Relaxed structures: P-3m1 MgBr2(0001) on F-43m BP(111)A

3 cells of MgBr2(0001) on 4 of BP(111)A, with [01-10] along [10-1]; the film is strained by −3.3% and −3.3% in the plane and +2.7% along its normal. The learned potential PET-MAD placed the film on the substrate, for up to three pairs of terminations. DFT then relaxed up to 6 Å on each side of the interface, with the rest of the substrate held and the rest of the film rigid, and the same atoms of each slab alone.

The interface (36 B, 18 Br, 9 Mg and 36 P atoms), relaxed in r2SCAN+rVV10:
99
Lattice="6.4021 0 0 3.201 5.5444 0 0 0 56" pbc="T T F"
B 1.61 0.911 7.444
P 4.811 2.786 8.047
P 0.058 0.032 8.245
P 1.616 2.717 8.24
P 3.149 0.051 8.265
B 4.801 1.017 8.811
B 3.273 3.666 8.823
B 6.343 3.663 8.808
B 1.589 0.945 9.199
P 4.814 0.921 10.84
P 3.205 3.694 10.839
P 6.403 3.687 10.832
P 1.611 0.925 11.029
B 3.219 1.847 11.534
B 6.388 1.848 11.54
B 4.801 4.602 11.534
B 8.004 4.621 11.495
P 3.201 1.848 13.489
P 6.402 1.848 13.489
P 4.802 4.62 13.489
P 8.003 4.62 13.489
B 0 0 14.142
B 3.201 0 14.142
B 1.601 2.772 14.142
B 4.802 2.772 14.142
P 0 0 16.102
P 3.201 0 16.102
P 1.601 2.772 16.102
P 4.802 2.772 16.102
B 1.601 0.924 16.756
B 4.802 0.924 16.756
B 3.201 3.696 16.756
B 6.402 3.696 16.756
P 1.601 0.924 18.716
P 4.802 0.924 18.716
P 3.201 3.696 18.716
P 6.402 3.696 18.716
B 3.201 1.848 19.369
B 6.402 1.848 19.369
B 4.802 4.62 19.369
B 8.003 4.62 19.369
P 3.201 1.848 21.33
P 6.402 1.848 21.33
P 4.802 4.62 21.33
P 8.003 4.62 21.33
B 0 0 21.983
B 3.201 0 21.983
B 1.601 2.772 21.983
B 4.802 2.772 21.983
P 0 0 23.943
P 3.201 0 23.943
P 1.601 2.772 23.943
P 4.802 2.772 23.943
B 1.601 0.924 24.597
B 4.802 0.924 24.597
B 3.201 3.696 24.597
B 6.402 3.696 24.597
P 1.587 0.916 26.558
P 4.811 0.917 26.555
P 3.2 3.708 26.555
P 6.4 3.694 26.585
B 3.199 1.847 27.133
B 6.4 1.831 27.236
B 4.786 4.627 27.236
B 8.014 4.627 27.224
P 3.195 1.845 29.143
P 6.398 1.74 29.286
P 4.706 4.672 29.288
P 8.081 4.666 29.257
B 4.856 2.804 29.409
B 7.939 2.804 29.404
B 6.398 5.473 29.404
Br 1.783 1.051 32.752
Br 4.98 2.897 32.764
Br 8.187 4.748 32.78
Mg 6.051 1.049 34.309
Mg 2.843 2.895 34.313
Mg 6.049 4.751 34.309
Br 3.913 1.052 35.856
Br 7.111 2.896 35.854
Br 3.917 4.747 35.854
Br 1.769 1.05 39.144
Br 4.971 2.898 39.144
Br 8.172 4.746 39.144
Mg 6.038 1.05 40.687
Mg 2.837 2.899 40.687
Mg 6.038 4.747 40.687
Br 3.904 1.05 42.229
Br 7.105 2.898 42.229
Br 3.904 4.746 42.229
Br 1.767 1.046 45.537
Br 4.968 2.894 45.537
Br 8.169 4.742 45.537
Mg 6.033 1.047 47.079
Mg 2.832 2.895 47.079
Mg 6.033 4.743 47.079
Br 3.901 1.047 48.63
Br 7.102 2.895 48.63
Br 3.901 4.743 48.63

The strained slab of P-3m1 MgBr2(0001) alone (18 Br and 9 Mg atoms), relaxed in r2SCAN+rVV10:
27
Lattice="6.4021 0 0 3.201 5.5444 0 0 0 30.24" pbc="T T F"
Br 1.757 1.047 7.184
Br 4.957 2.893 7.184
Br 8.161 4.741 7.184
Mg 6.024 1.049 8.732
Mg 2.823 2.897 8.734
Mg 6.024 4.745 8.73
Br 3.891 1.046 10.273
Br 7.092 2.895 10.273
Br 3.892 4.743 10.273
Br 1.755 1.049 13.571
Br 4.956 2.897 13.571
Br 8.157 4.745 13.571
Mg 6.024 1.05 15.114
Mg 2.823 2.898 15.114
Mg 6.024 4.746 15.114
Br 3.89 1.049 16.656
Br 7.091 2.897 16.656
Br 3.89 4.745 16.656
Br 1.753 1.045 19.964
Br 4.954 2.893 19.964
Br 8.155 4.742 19.964
Mg 6.019 1.046 21.506
Mg 2.818 2.894 21.506
Mg 6.019 4.742 21.506
Br 3.887 1.046 23.057
Br 7.088 2.894 23.057
Br 3.887 4.742 23.057

The interface (36 B, 18 Br, 9 Mg and 36 P atoms), relaxed in r2SCAN+rVV10:
99
Lattice="6.4021 0 0 3.201 5.5444 0 0 0 56" pbc="T T F"
P 0.039 0.028 7.179
P 3.163 0.027 7.175
P 1.603 2.727 7.169
B 4.802 0.482 8.039
B 1.602 0.927 7.999
B 2.812 3.923 8.034
B 6.796 3.922 8.037
P 1.602 0.925 9.921
P 4.803 0.929 9.917
P 3.204 3.696 9.914
P 6.403 3.696 9.915
B 3.196 1.846 10.562
B 6.41 1.846 10.561
B 4.803 4.628 10.56
B 8.003 4.621 10.595
P 3.201 1.848 12.532
P 6.402 1.848 12.532
P 4.802 4.62 12.532
P 8.003 4.62 12.532
B 0 0 13.186
B 3.201 0 13.186
B 1.601 2.772 13.186
B 4.802 2.772 13.186
P 0 0 15.146
P 3.201 0 15.146
P 1.601 2.772 15.146
P 4.802 2.772 15.146
B 1.601 0.924 15.799
B 4.802 0.924 15.799
B 3.201 3.696 15.799
B 6.402 3.696 15.799
P 1.601 0.924 17.76
P 4.802 0.924 17.76
P 3.201 3.696 17.76
P 6.402 3.696 17.76
B 3.201 1.848 18.413
B 6.402 1.848 18.413
B 4.802 4.62 18.413
B 8.003 4.62 18.413
P 3.201 1.848 20.373
P 6.402 1.848 20.373
P 4.802 4.62 20.373
P 8.003 4.62 20.373
B 0 0 21.027
B 3.201 0 21.027
B 1.601 2.772 21.027
B 4.802 2.772 21.027
P 0 0 22.987
P 3.201 0 22.987
P 1.601 2.772 22.987
P 4.802 2.772 22.987
B 1.601 0.924 23.64
B 4.802 0.924 23.64
B 3.201 3.696 23.64
B 6.402 3.696 23.64
P 1.6 0.946 25.594
P 3.182 3.685 25.595
P 6.421 3.685 25.595
P 4.801 0.924 25.653
B 4.801 4.62 26.045
B 3.202 1.847 26.311
B 6.4 1.848 26.312
B 8.003 4.622 26.311
P 4.801 4.62 27.892
P 3.22 1.836 28.396
P 6.381 1.837 28.396
P 8.002 4.644 28.395
B 8.002 2.773 28.575
B 4.8 2.969 28.879
B 3.371 5.447 28.879
B 6.231 5.445 28.879
P 4.801 4.62 30.273
Br 2.67 0.939 33.075
Br 5.872 2.749 33.074
Br 9.04 4.615 33.074
Mg 6.928 0.919 34.617
Mg 3.726 2.768 34.617
Mg 6.927 4.615 34.617
Br 4.794 0.919 36.165
Br 7.995 2.768 36.166
Br 4.793 4.615 36.152
Br 2.663 0.919 39.447
Br 5.864 2.767 39.447
Br 9.065 4.616 39.447
Mg 6.932 0.92 40.99
Mg 3.731 2.768 40.99
Mg 6.932 4.616 40.99
Br 4.798 0.919 42.532
Br 7.999 2.767 42.532
Br 4.798 4.616 42.532
Br 2.661 0.916 45.84
Br 5.862 2.764 45.84
Br 9.063 4.612 45.84
Mg 6.927 0.916 47.382
Mg 3.726 2.764 47.382
Mg 6.927 4.613 47.382
Br 4.795 0.916 48.933
Br 7.996 2.764 48.933
Br 4.795 4.612 48.933
